Relaxed structures: P63/mmc InGaO3(0001) on P63/mmc MoS2(0001)

2 cells of InGaO3(0001) on 2 of MoS2(0001), with [2-1-10] along [11-20]; the film is strained by −4.4% and −4.4% in the plane and +4.0% along its normal. The learned potential PET-MAD placed the film on the substrate, for up to three pairs of terminations. DFT then relaxed up to 6 Å on each side of the interface, with the rest of the substrate held and the rest of the film rigid, and the same atoms of each slab alone.

The strained slab of P63/mmc InGaO3(0001) alone (6 Ga, 6 In and 18 O atoms), relaxed in r2SCAN+rVV10:
30
Lattice="3.1748 0 0 0 5.4989 0 0 0 33.6" pbc="T T F"
O 0.061 3.558 7.001
Ga 1.649 3.58 7.808
O 2.187 2.408 9.346
O 0.913 4.906 9.265
In 2.392 0.468 10.288
In 0.678 3.211 10.633
O 0.739 1.308 11.547
O 2.302 4.189 11.632
O 2.313 0.456 13.586
Ga 0.725 1.372 13.585
O 0.725 3.205 13.586
Ga 2.313 4.122 13.585
O 0.725 1.374 15.579
O 2.312 4.124 15.579
In 2.313 0.459 16.711
In 0.725 3.208 16.711
O 2.313 2.292 17.84
O 0.726 5.042 17.84
O 2.312 0.458 19.836
Ga 2.312 2.291 19.837
O 0.725 3.208 19.836
Ga 0.724 5.04 19.837
O 0.723 5.018 21.784
O 2.312 2.308 21.875
In 2.31 0.435 22.844
In 0.724 3.239 23.077
O 0.722 1.299 24.114
O 2.312 4.207 24.086
Ga 0.715 0.61 25.819
O 2.302 0.523 26.61
